Relaxed structures: R-3m NaN3(01-12) on P42/mnm SnO2(101)

4 cells of NaN3(01-12) on 3 of SnO2(101), with [01-1-1] along [10-1]; the film is strained by +4.5% and +0.4% in the plane and −2.5% along its normal. The learned potential PET-MAD placed the film on the substrate, for up to three pairs of terminations. DFT then relaxed up to 6 Å on each side of the interface, with the rest of the substrate held and the rest of the film rigid, and the same atoms of each slab alone.

The interface (84 N, 28 Na, 84 O and 42 Sn atoms), relaxed in r2SCAN+rVV10:
238
Lattice="0 5.7317 0 -14.2559 0 0 0 0 50.4" pbc="T T F"
O -13.379 0.989 6.894
O -8.627 0.989 6.894
O -3.876 0.989 6.894
O -12.761 3.851 6.893
O -8.009 3.851 6.893
O -3.257 3.851 6.893
Sn -12.061 2.227 7.766
Sn -7.309 2.227 7.766
Sn -2.557 2.227 7.766
Sn -14.074 5.092 7.767
Sn -9.322 5.092 7.767
Sn -4.57 5.092 7.767
O -10.97 0.513 8.465
O -6.218 0.513 8.465
O -1.466 0.513 8.465
O -10.415 3.379 8.467
O -5.663 3.379 8.467
O -0.911 3.379 8.467
O -12.801 2.027 9.648
O -8.049 2.027 9.648
O -3.297 2.027 9.648
O -13.335 4.892 9.649
O -8.584 4.892 9.649
O -3.832 4.892 9.649
Sn -11.848 0.357 10.373
Sn -7.097 0.357 10.373
Sn -2.345 0.357 10.373
Sn -9.536 3.222 10.374
Sn -4.784 3.222 10.374
Sn -0.032 3.222 10.374
O -10.431 1.568 11.194
O -5.679 1.568 11.194
O -0.927 1.568 11.194
O -10.956 4.433 11.193
O -6.204 4.433 11.193
O -1.452 4.433 11.193
O -12.803 0.232 12.222
O -8.052 0.232 12.222
O -3.299 0.232 12.222
O -13.332 3.098 12.222
O -8.58 3.098 12.222
O -3.828 3.098 12.222
Sn -9.504 1.436 13.034
Sn -4.752 1.436 13.034
Sn 0 1.436 13.034
Sn -11.88 4.302 13.034
Sn -7.128 4.302 13.034
Sn -2.376 4.302 13.034
O -10.956 2.64 13.846
O -6.204 2.64 13.846
O -1.452 2.64 13.846
O -10.427 5.506 13.846
O -5.676 5.506 13.846
O -0.923 5.506 13.846
O -13.332 1.306 14.879
O -8.58 1.306 14.879
O -3.828 1.306 14.879
O -12.803 4.172 14.879
O -8.052 4.172 14.879
O -3.299 4.172 14.879
Sn -11.88 2.51 15.691
Sn -7.128 2.51 15.691
Sn -2.376 2.51 15.691
Sn -9.504 5.376 15.691
Sn -4.752 5.376 15.691
Sn 0 5.376 15.691
O -10.956 0.848 16.503
O -6.204 0.848 16.503
O -1.452 0.848 16.503
O -10.427 3.714 16.503
O -5.676 3.714 16.503
O -0.923 3.714 16.503
O -12.803 2.38 17.536
O -8.052 2.38 17.536
O -3.299 2.38 17.536
O -13.332 5.246 17.536
O -8.58 5.246 17.536
O -3.828 5.246 17.536
Sn -11.88 0.718 18.348
Sn -7.128 0.718 18.348
Sn -2.376 0.718 18.348
Sn -9.504 3.584 18.348
Sn -4.752 3.584 18.348
Sn 0 3.584 18.348
O -10.427 1.922 19.16
O -5.676 1.922 19.16
O -0.923 1.922 19.16
O -10.956 4.788 19.16
O -6.204 4.788 19.16
O -1.452 4.788 19.16
O -12.81 0.579 20.178
O -8.052 0.582 20.186
O -3.304 0.585 20.191
O -13.32 3.456 20.178
O -8.568 3.454 20.185
O -3.823 3.454 20.191
Sn -14.221 1.816 20.995
Sn -9.472 1.81 21
Sn -4.715 1.812 21.018
Sn -11.895 4.647 20.994
Sn -7.147 4.649 21.006
Sn -2.407 4.65 21.015
O -10.431 0.134 21.701
O -5.667 0.129 21.71
O -0.931 0.141 21.695
O -10.92 3.018 21.801
O -6.169 3.021 21.821
O -1.423 3.018 21.808
O -13.262 1.621 22.834
O -8.558 1.62 22.861
O -3.775 1.611 22.9
O -12.778 4.501 22.879
O -8.028 4.51 22.91
O -3.294 4.492 22.928
Sn -9.638 5.668 23.528
Sn -0.097 5.656 23.496
Sn -4.909 5.656 23.554
Sn -11.738 2.808 23.691
Sn -6.995 2.805 23.711
Sn -2.202 2.791 23.714
O -6.165 1.171 24.447
O -10.914 1.167 24.476
O -1.247 1.202 24.471
O -0.9 4.146 24.492
O -10.45 4.153 24.498
O -5.698 4.15 24.584
N -8.222 2.819 25.594
N -12.767 3.005 25.726
N -3.054 2.803 25.817
N -8.567 1.823 26.116
N -12.993 1.981 26.263
Na -11.179 5.282 26.321
N -2.837 1.825 26.451
Na -7.171 4.793 26.465
Na -0.823 5.071 26.529
N -8.934 0.848 26.642
N -13.213 0.968 26.8
Na -4.279 4.58 26.819
N -2.638 0.873 27.078
N -5.665 0.639 27.248
N -5.753 1.813 27.287
N -5.844 2.967 27.358
N -11.209 4.549 28.773
N -0.499 4.461 28.884
N -11.205 3.439 29.165
N -7.761 4.472 29.224
Na -12.985 0.525 29.339
Na -9.367 0.528 29.33
N -0.505 3.364 29.308
N -3.898 4.429 29.307
Na -2.312 0.494 29.479
N -7.716 3.339 29.515
Na -5.872 0.384 29.557
N -11.204 2.332 29.559
N -3.975 3.293 29.587
N -0.51 2.269 29.731
N -7.662 2.198 29.799
N -4.059 2.154 29.856
N -12.977 0.157 31.858
N -9.413 0.157 31.858
N -5.849 0.157 31.858
N -2.285 0.157 31.858
Na -11.196 1.909 32.246
Na -7.632 1.909 32.246
Na -4.068 1.909 32.246
Na -0.504 1.909 32.246
N -12.977 4.774 32.246
N -9.413 4.774 32.246
N -5.849 4.774 32.246
N -2.285 4.774 32.246
N -12.978 3.659 32.634
N -9.414 3.659 32.634
N -5.85 3.659 32.634
N -2.286 3.659 32.634
N -11.195 1.36 34.64
N -7.631 1.36 34.64
N -4.067 1.36 34.64
N -0.503 1.36 34.64
N -11.195 0.245 35.028
N -7.631 0.245 35.028
N -4.067 0.245 35.028
N -0.503 0.245 35.028
Na -12.978 3.111 35.028
Na -9.414 3.111 35.028
Na -5.85 3.111 35.028
Na -2.286 3.111 35.028
N -11.196 4.862 35.416
N -7.632 4.862 35.416
N -4.068 4.862 35.416
N -0.504 4.862 35.416
N -12.977 2.562 37.422
N -9.413 2.562 37.422
N -5.849 2.562 37.422
N -2.285 2.562 37.422
N -12.977 1.448 37.811
N -9.413 1.448 37.811
N -5.849 1.448 37.811
N -2.285 1.448 37.811
Na -11.196 4.314 37.81
Na -7.632 4.314 37.81
Na -4.068 4.314 37.81
Na -0.504 4.314 37.81
N -12.978 0.333 38.198
N -9.414 0.333 38.198
N -5.85 0.333 38.198
N -2.286 0.333 38.198
N -11.195 3.985 40.301
N -7.631 3.985 40.301
N -4.067 3.985 40.301
N -0.503 3.985 40.301
N -11.201 2.843 40.57
N -7.637 2.843 40.57
N -4.073 2.843 40.57
N -0.509 2.843 40.57
Na -12.984 5.705 40.627
Na -9.42 5.705 40.627
Na -5.856 5.705 40.627
Na -2.292 5.705 40.627
N -11.208 1.702 40.833
N -7.644 1.702 40.833
N -4.08 1.702 40.833
N -0.516 1.702 40.833
N -12.989 5.482 43.163
N -9.425 5.482 43.163
N -5.861 5.482 43.163
N -2.297 5.482 43.163
Na -11.213 1.466 43.302
Na -7.649 1.466 43.302
Na -4.085 1.466 43.302
Na -0.521 1.466 43.302
N -12.993 4.315 43.335
N -9.43 4.315 43.335
N -5.866 4.315 43.335
N -2.302 4.315 43.335
N -12.999 3.159 43.498
N -9.436 3.159 43.498
N -5.872 3.159 43.498
N -2.308 3.159 43.498

The strained slab of R-3m NaN3(01-12) alone (84 N and 28 Na atoms), relaxed in r2SCAN+rVV10:
112
Lattice="0 5.7317 0 -14.2559 0 0 0 0 30.24" pbc="T T F"
N -12.983 2.999 6.68
N -9.419 2.999 6.68
N -5.856 2.999 6.68
N -2.292 2.999 6.68
N -12.982 1.84 6.831
N -9.418 1.84 6.831
N -5.854 1.84 6.831
N -2.29 1.84 6.831
Na -11.2 4.689 6.869
Na -7.636 4.689 6.87
Na -4.072 4.689 6.87
Na -0.508 4.689 6.869
N -12.981 0.67 6.987
N -9.417 0.67 6.987
N -5.853 0.67 6.987
N -2.289 0.67 6.987
N -11.197 4.464 9.319
N -7.633 4.463 9.319
N -4.069 4.464 9.319
N -0.505 4.464 9.319
Na -12.977 0.455 9.529
Na -9.413 0.455 9.529
Na -5.849 0.455 9.529
Na -2.285 0.455 9.529
N -11.195 3.319 9.575
N -7.631 3.319 9.575
N -4.067 3.319 9.575
N -0.503 3.319 9.575
N -11.192 2.173 9.831
N -7.628 2.173 9.831
N -4.065 2.173 9.831
N -0.5 2.173 9.83
N -12.972 0.107 11.949
N -9.408 0.107 11.949
N -5.844 0.107 11.949
N -2.28 0.107 11.949
Na -11.191 1.859 12.337
Na -7.627 1.859 12.337
Na -4.063 1.859 12.337
Na -0.499 1.859 12.337
N -12.973 4.724 12.337
N -9.409 4.724 12.337
N -5.845 4.724 12.337
N -2.281 4.724 12.337
N -12.973 3.609 12.725
N -9.409 3.609 12.725
N -5.845 3.609 12.725
N -2.281 3.609 12.725
N -11.19 1.31 14.731
N -7.626 1.31 14.731
N -4.062 1.31 14.731
N -0.498 1.31 14.731
N -11.191 0.195 15.119
N -7.627 0.195 15.119
N -4.063 0.195 15.119
N -0.499 0.195 15.119
Na -12.973 3.062 15.119
Na -9.409 3.062 15.119
Na -5.845 3.062 15.119
Na -2.281 3.062 15.119
N -11.191 4.812 15.507
N -7.627 4.812 15.507
N -4.063 4.812 15.507
N -0.499 4.812 15.507
N -12.972 2.513 17.513
N -9.408 2.513 17.513
N -5.844 2.513 17.513
N -2.28 2.513 17.513
N -12.973 1.398 17.901
N -9.409 1.398 17.901
N -5.845 1.398 17.901
N -2.281 1.398 17.901
Na -11.191 4.264 17.901
Na -7.627 4.264 17.901
Na -4.063 4.264 17.901
Na -0.499 4.264 17.901
N -12.973 0.283 18.289
N -9.409 0.283 18.289
N -5.845 0.283 18.289
N -2.281 0.283 18.289
N -11.19 3.936 20.392
N -7.626 3.936 20.392
N -4.062 3.936 20.392
N -0.498 3.936 20.392
N -11.196 2.793 20.661
N -7.632 2.793 20.661
N -4.068 2.793 20.661
N -0.504 2.793 20.661
Na -12.979 5.656 20.718
Na -9.415 5.656 20.718
Na -5.851 5.656 20.718
Na -2.288 5.656 20.718
N -11.203 1.652 20.924
N -7.639 1.652 20.924
N -4.075 1.652 20.924
N -0.511 1.652 20.924
N -12.984 5.432 23.254
N -9.42 5.432 23.254
N -5.856 5.432 23.254
N -2.292 5.432 23.254
Na -11.208 1.416 23.392
Na -7.644 1.416 23.392
Na -4.08 1.416 23.392
Na -0.516 1.416 23.392
N -12.989 4.265 23.426
N -9.425 4.265 23.426
N -5.861 4.265 23.426
N -2.297 4.265 23.426
N -12.995 3.11 23.589
N -9.431 3.11 23.589
N -5.867 3.11 23.589
N -2.303 3.11 23.589
